Relaxed structures: I-42d AgGaS2(101) on F-43m GaAs(110)

2 cells of AgGaS2(101) on 3 of GaAs(110), with [010] along [001]; the film is strained by +1.6% and −1.5% in the plane and +0.2% along its normal. The learned potential PET-MAD placed the film on the substrate, for up to three pairs of terminations. DFT then relaxed up to 6 Å on each side of the interface, with the rest of the substrate held and the rest of the film rigid, and the same atoms of each slab alone.

The interface (20 Ag, 36 As, 56 Ga and 40 S atoms), relaxed in r2SCAN+rVV10:
152
Lattice="0 5.6497 0 -11.9848 0 0 0 0 61.44" pbc="T T F"
As -7.998 1.229 6.775
As -4.003 1.229 6.775
As -0.008 1.229 6.775
Ga -9.995 2.421 7.444
Ga -6 2.421 7.444
Ga -2.005 2.421 7.444
Ga -7.991 0.015 8.929
Ga -3.996 0.015 8.929
Ga -0.001 0.015 8.929
As -9.99 4.246 9.028
As -5.995 4.246 9.028
As -2 4.246 9.028
As -7.991 1.387 10.994
As -3.996 1.387 10.994
As -0.001 1.387 10.994
Ga -9.987 2.811 11.026
Ga -5.992 2.811 11.026
Ga -1.998 2.811 11.026
Ga -7.99 0 13.008
Ga -3.995 0 13.008
Ga 0 0 13.008
As -9.987 4.237 13.008
As -5.992 4.237 13.008
As -1.997 4.237 13.008
As -7.99 1.412 15.005
As -3.995 1.412 15.005
As 0 1.412 15.005
Ga -9.987 2.825 15.005
Ga -5.992 2.825 15.005
Ga -1.997 2.825 15.005
Ga -7.99 0 17.003
Ga -3.995 0 17.003
Ga 0 0 17.003
As -9.987 4.237 17.003
As -5.992 4.237 17.003
As -1.997 4.237 17.003
As -7.99 1.412 19
As -3.995 1.412 19
As 0 1.412 19
Ga -9.987 2.825 19
Ga -5.992 2.825 19
Ga -1.997 2.825 19
Ga -7.99 0 20.998
Ga -3.995 0 20.998
Ga 0 0 20.998
As -9.987 4.237 20.998
As -5.992 4.237 20.998
As -1.997 4.237 20.998
As -7.99 1.412 22.995
As -3.995 1.412 22.995
As 0 1.412 22.995
Ga -9.987 2.825 22.995
Ga -5.992 2.825 22.995
Ga -1.997 2.825 22.995
As -1.985 4.265 24.93
Ga -11.978 0.01 24.983
Ga -7.999 0.002 25.03
As -9.987 4.234 25.004
As -6.003 4.223 25.027
Ga -3.992 5.641 24.977
As -3.904 1.452 26.919
As -0.027 1.407 26.971
Ga -5.972 2.694 26.963
Ga -10.036 2.817 27.003
Ga -1.938 2.952 26.958
As -8.033 1.405 27.098
Ga -3.833 5.498 28.717
As -5.909 4.168 28.906
As -10.142 4.386 28.938
Ga -0.299 0.116 29.049
Ga -7.939 5.485 28.999
As -1.994 4.027 29.095
S -9.989 2.996 30.745
S -4.362 0.77 30.84
Ga -0.036 1.559 31.023
Ga -5.684 4.574 31.295
S -7.713 0.126 31.499
S -1.44 2.949 32.166
Ga -9.5 4.582 32.397
Ga -3.358 1.921 32.543
S -11.09 0.44 32.857
S -5.192 3.266 33.038
Ag -7.179 1.718 33.432
Ag -1.043 4.859 33.815
S -8.945 3.42 34.271
S -3.079 0.57 34.367
Ag -10.866 1.872 34.953
Ag -4.981 4.754 35.088
S -6.946 0.487 35.708
S -0.848 3.22 35.782
Ga -2.601 1.817 36.201
Ga -8.594 4.642 36.201
S -10.437 0.189 36.827
S -4.445 3.014 36.827
Ga -6.288 1.817 37.454
Ga -0.295 4.642 37.454
S -2.042 0.395 37.891
S -8.034 3.22 37.891
Ag -9.988 1.831 38.712
Ag -3.996 4.656 38.712
S -5.861 0.605 39.338
S -11.853 3.43 39.338
Ag -1.732 1.83 39.961
Ag -7.725 4.655 39.961
S -9.678 0.398 40.784
S -3.686 3.223 40.784
Ga -5.432 1.817 41.222
Ga -11.424 4.642 41.222
S -1.283 0.189 41.848
S -7.275 3.014 41.848
Ga -9.118 1.817 42.475
Ga -3.126 4.642 42.475
S -4.872 0.395 42.912
S -10.865 3.22 42.912
Ag -0.834 1.831 43.734
Ag -6.826 4.656 43.734
S -8.692 0.605 44.359
S -2.699 3.43 44.359
Ag -4.563 1.83 44.982
Ag -10.555 4.655 44.982
S -0.524 0.398 45.805
S -6.516 3.223 45.805
Ga -8.262 1.817 46.243
Ga -2.27 4.642 46.243
S -4.113 0.189 46.869
S -10.106 3.014 46.869
Ga -11.948 1.817 47.496
Ga -5.956 4.642 47.496
S -7.703 0.395 47.934
S -1.71 3.22 47.934
Ag -3.664 1.831 48.755
Ag -9.657 4.656 48.755
S -11.522 0.605 49.38
S -5.53 3.43 49.38
Ag -7.387 1.817 50.01
Ag -1.395 4.642 50.01
S -3.327 0.406 50.832
S -9.32 3.231 50.832
Ga -11.057 1.823 51.246
Ga -5.065 4.648 51.246
S -6.926 0.167 51.886
S -0.933 2.992 51.886
Ga -2.732 1.74 52.623
Ga -8.724 4.564 52.623
S -10.596 0.279 52.891
S -4.603 3.104 52.891
Ag -6.882 2.103 53.433
Ag -0.889 4.928 53.433
Ag -9.628 1.983 54.194
Ag -3.635 4.807 54.194
S -2.233 0.972 54.668
S -8.225 3.797 54.668

The strained slab of I-42d AgGaS2(101) alone (20 Ag, 20 Ga and 40 S atoms), relaxed in r2SCAN+rVV10:
80
Lattice="0 5.6497 0 -11.9848 0 0 0 0 38.4" pbc="T T F"
S -4.071 0.329 7.264
S -10.063 3.154 7.263
S -7.731 0.235 8.052
S -1.739 3.06 8.052
Ga -11.711 2.151 8.283
Ga -5.719 4.976 8.283
Ga -3.461 1.805 8.841
Ga -9.454 4.629 8.841
S -11.304 0.286 9.427
S -5.312 3.111 9.427
Ag -7.328 1.676 10.092
Ag -1.336 4.501 10.092
S -3.028 0.627 10.778
S -9.02 3.451 10.778
Ag -10.876 1.846 11.393
Ag -4.883 4.671 11.393
S -6.851 0.395 12.228
S -0.858 3.22 12.228
Ga -2.596 1.815 12.67
Ga -8.589 4.639 12.67
S -10.432 0.187 13.296
S -4.44 3.011 13.296
Ga -6.283 1.815 13.923
Ga -0.29 4.64 13.923
S -2.037 0.392 14.36
S -8.029 3.217 14.36
Ag -9.983 1.828 15.181
Ag -3.991 4.653 15.181
S -5.856 0.602 15.807
S -11.849 3.427 15.807
Ag -1.728 1.827 16.43
Ag -7.72 4.652 16.43
S -9.673 0.395 17.253
S -3.681 3.22 17.253
Ga -5.427 1.815 17.691
Ga -11.419 4.639 17.691
S -1.278 0.187 18.317
S -7.27 3.011 18.317
Ga -9.113 1.815 18.944
Ga -3.121 4.64 18.944
S -4.867 0.392 19.381
S -10.86 3.217 19.381
Ag -0.829 1.828 20.203
Ag -6.821 4.653 20.203
S -8.687 0.602 20.828
S -2.694 3.427 20.828
Ag -4.558 1.827 21.451
Ag -10.55 4.652 21.451
S -0.519 0.395 22.274
S -6.511 3.22 22.274
Ga -8.257 1.815 22.712
Ga -2.265 4.639 22.712
S -4.108 0.187 23.338
S -10.101 3.011 23.338
Ga -11.943 1.815 23.965
Ga -5.951 4.64 23.965
S -7.698 0.392 24.402
S -1.705 3.217 24.402
Ag -3.659 1.828 25.224
Ag -9.652 4.653 25.224
S -11.517 0.602 25.849
S -5.525 3.427 25.849
Ag -7.382 1.814 26.479
Ag -1.39 4.639 26.479
S -3.322 0.404 27.301
S -9.315 3.228 27.301
Ga -11.052 1.82 27.715
Ga -5.06 4.645 27.715
S -6.921 0.164 28.355
S -0.928 2.989 28.355
Ga -2.727 1.737 29.091
Ga -8.719 4.562 29.091
S -10.591 0.277 29.36
S -4.598 3.101 29.36
Ag -6.877 2.1 29.902
Ag -0.884 4.925 29.902
Ag -9.623 1.98 30.663
Ag -3.631 4.805 30.663
S -2.228 0.97 31.137
S -8.22 3.794 31.137

The interface (20 Ag, 36 As, 56 Ga and 40 S atoms), relaxed in r2SCAN+rVV10:
152
Lattice="0 5.6497 0 -11.9848 0 0 0 0 61.44" pbc="T T F"
As -7.998 1.229 6.705
As -4.003 1.229 6.705
As -0.008 1.229 6.705
Ga -9.995 2.421 7.374
Ga -6 2.421 7.374
Ga -2.005 2.421 7.374
Ga -7.991 0.015 8.859
Ga -3.996 0.015 8.859
Ga -0.001 0.015 8.859
As -9.99 4.246 8.959
As -5.995 4.246 8.959
As -2 4.246 8.959
As -7.991 1.387 10.925
As -3.996 1.387 10.925
As -0.001 1.387 10.925
Ga -9.987 2.811 10.956
Ga -5.992 2.811 10.956
Ga -1.998 2.811 10.956
Ga -7.99 0 12.938
Ga -3.995 0 12.938
Ga 0 0 12.938
As -9.987 4.237 12.938
As -5.992 4.237 12.938
As -1.997 4.237 12.938
As -7.99 1.412 14.935
As -3.995 1.412 14.935
As 0 1.412 14.935
Ga -9.987 2.825 14.935
Ga -5.992 2.825 14.935
Ga -1.997 2.825 14.935
Ga -7.99 0 16.933
Ga -3.995 0 16.933
Ga 0 0 16.933
As -9.987 4.237 16.933
As -5.992 4.237 16.933
As -1.997 4.237 16.933
As -7.99 1.412 18.93
As -3.995 1.412 18.93
As 0 1.412 18.93
Ga -9.987 2.825 18.93
Ga -5.992 2.825 18.93
Ga -1.997 2.825 18.93
Ga -7.99 0 20.928
Ga -3.995 0 20.928
Ga 0 0 20.928
As -9.987 4.237 20.928
As -5.992 4.237 20.928
As -1.997 4.237 20.928
As -7.99 1.412 22.925
As -3.995 1.412 22.925
As 0 1.412 22.925
Ga -9.987 2.825 22.925
Ga -5.992 2.825 22.925
Ga -1.997 2.825 22.925
As -9.983 4.217 24.948
As -1.96 4.224 24.937
As -6.018 4.28 24.855
Ga -3.957 5.603 24.867
Ga -11.961 0.023 24.961
Ga -8.033 0.031 24.967
Ga -6.036 2.763 26.729
As -3.989 1.47 26.786
As -11.965 1.459 26.978
Ga -9.979 2.898 27.032
Ga -1.967 2.86 26.983
As -8.002 1.371 27.053
Ga -3.992 5.374 28.389
As -5.873 3.955 28.786
Ga -7.837 5.34 28.947
Ga -0.034 0.076 28.998
As -2.003 4.272 29.005
As -9.991 4.279 29.053
Ag -5.769 2.112 30.483
S -0.79 1.582 30.747
Ag -10.87 3.081 31.056
S -7.119 0.161 31.231
Ag -2.938 3.475 31.201
Ag -9.139 1.077 32.325
S -10.967 5.168 32.63
S -4.787 2.863 32.709
Ga -0.691 0.983 32.934
Ga -6.587 4.323 32.926
S -2.621 5.562 33.465
S -8.394 3.012 33.597
Ga -4.294 1.228 34.266
Ga -10.349 3.92 34.378
S -0.128 2.481 34.641
S -6.074 5.552 34.764
Ag -2.001 4.092 35.436
Ag -8.051 1.308 35.455
S -3.829 2.412 36.149
S -9.821 5.237 36.149
Ag -11.685 1.187 36.772
Ag -5.692 4.012 36.772
S -7.646 2.619 37.594
S -1.653 5.444 37.594
Ga -3.399 1.2 38.033
Ga -9.392 4.024 38.033
S -5.243 0.003 38.659
S -11.235 2.828 38.659
Ga -7.085 1.199 39.286
Ga -1.093 4.024 39.286
S -2.84 2.622 39.723
S -8.832 5.447 39.723
Ag -10.786 1.186 40.544
Ag -4.794 4.011 40.544
S -6.659 2.412 41.17
S -0.667 5.237 41.17
Ag -2.53 1.187 41.793
Ag -8.523 4.012 41.793
S -10.476 2.619 42.616
S -4.484 5.444 42.616
Ga -6.23 1.2 43.054
Ga -0.237 4.024 43.054
S -8.073 0.003 43.68
S -2.081 2.828 43.68
Ga -9.916 1.199 44.307
Ga -3.924 4.024 44.307
S -5.67 2.622 44.744
S -11.663 5.447 44.744
Ag -1.632 1.186 45.566
Ag -7.624 4.011 45.566
S -9.489 2.412 46.191
S -3.497 5.237 46.191
Ag -5.361 1.187 46.814
Ag -11.353 4.012 46.814
S -1.322 2.619 47.637
S -7.314 5.444 47.637
Ga -9.06 1.2 48.075
Ga -3.068 4.024 48.075
S -10.904 0.003 48.701
S -4.911 2.828 48.701
Ga -0.761 1.199 49.328
Ga -6.754 4.024 49.328
S -8.501 2.622 49.765
S -2.508 5.447 49.765
Ag -4.474 1.169 50.611
Ag -10.466 3.994 50.611
S -0.334 2.386 51.22
S -6.327 5.21 51.22
Ag -8.024 1.332 51.894
Ag -2.032 4.157 51.894
S -4.047 2.733 52.578
S -10.04 5.558 52.578
Ga -11.896 1.207 53.161
Ga -5.903 4.032 53.161
Ga -3.651 0.861 53.712
Ga -9.643 3.686 53.712
S -7.629 2.773 53.938
S -1.637 5.598 53.938
S -11.291 2.688 54.736
S -5.298 5.513 54.736

The strained slab of I-42d AgGaS2(101) alone (20 Ag, 20 Ga and 40 S atoms), relaxed in r2SCAN+rVV10:
80
Lattice="0 5.6497 0 -11.9848 0 0 0 0 38.4" pbc="T T F"
S -1.161 2.049 7.274
S -7.154 4.874 7.274
Ag -5.755 1.063 7.684
Ag -11.746 3.888 7.684
Ag -8.496 0.945 8.48
Ag -2.503 3.77 8.48
S -4.772 2.734 9.024
S -10.765 5.558 9.024
Ga -0.637 1.286 9.308
Ga -6.629 4.11 9.308
S -2.436 0.034 10.042
S -8.429 2.859 10.042
Ga -4.298 1.208 10.677
Ga -10.29 4.033 10.677
S -0.035 2.617 11.093
S -6.027 5.442 11.093
Ag -7.962 1.207 11.914
Ag -1.97 4.031 11.914
S -3.833 2.42 12.549
S -9.825 5.245 12.549
Ag -11.689 1.195 13.172
Ag -5.696 4.02 13.172
S -7.65 2.627 13.995
S -1.657 5.452 13.995
Ga -3.403 1.208 14.433
Ga -9.396 4.033 14.433
S -5.247 0.011 15.059
S -11.239 2.836 15.059
Ga -7.089 1.208 15.686
Ga -1.097 4.033 15.686
S -2.844 2.63 16.123
S -8.836 5.455 16.123
Ag -10.79 1.194 16.945
Ag -4.798 4.019 16.945
S -6.663 2.42 17.57
S -0.671 5.245 17.57
Ag -2.534 1.195 18.193
Ag -8.527 4.02 18.193
S -10.48 2.627 19.016
S -4.488 5.452 19.016
Ga -6.234 1.208 19.454
Ga -0.241 4.033 19.454
S -8.077 0.011 20.08
S -2.085 2.836 20.08
Ga -9.92 1.208 20.707
Ga -3.927 4.033 20.707
S -5.674 2.63 21.145
S -11.667 5.455 21.145
Ag -1.636 1.194 21.966
Ag -7.628 4.019 21.966
S -9.493 2.42 22.591
S -3.501 5.245 22.591
Ag -5.365 1.195 23.214
Ag -11.357 4.02 23.214
S -1.326 2.627 24.037
S -7.318 5.452 24.037
Ga -9.064 1.208 24.475
Ga -3.072 4.033 24.475
S -10.908 0.011 25.102
S -4.915 2.836 25.102
Ga -0.765 1.208 25.729
Ga -6.758 4.033 25.729
S -8.505 2.63 26.166
S -2.512 5.455 26.166
Ag -4.478 1.177 27.012
Ag -10.47 4.002 27.012
S -0.338 2.394 27.62
S -6.331 5.219 27.62
Ag -8.028 1.341 28.294
Ag -2.036 4.165 28.294
S -4.051 2.742 28.978
S -10.044 5.566 28.978
Ga -11.9 1.216 29.561
Ga -5.907 4.04 29.561
Ga -3.655 0.87 30.112
Ga -9.647 3.694 30.112
S -7.633 2.782 30.339
S -1.641 5.606 30.339
S -11.295 2.697 31.136
S -5.302 5.521 31.136
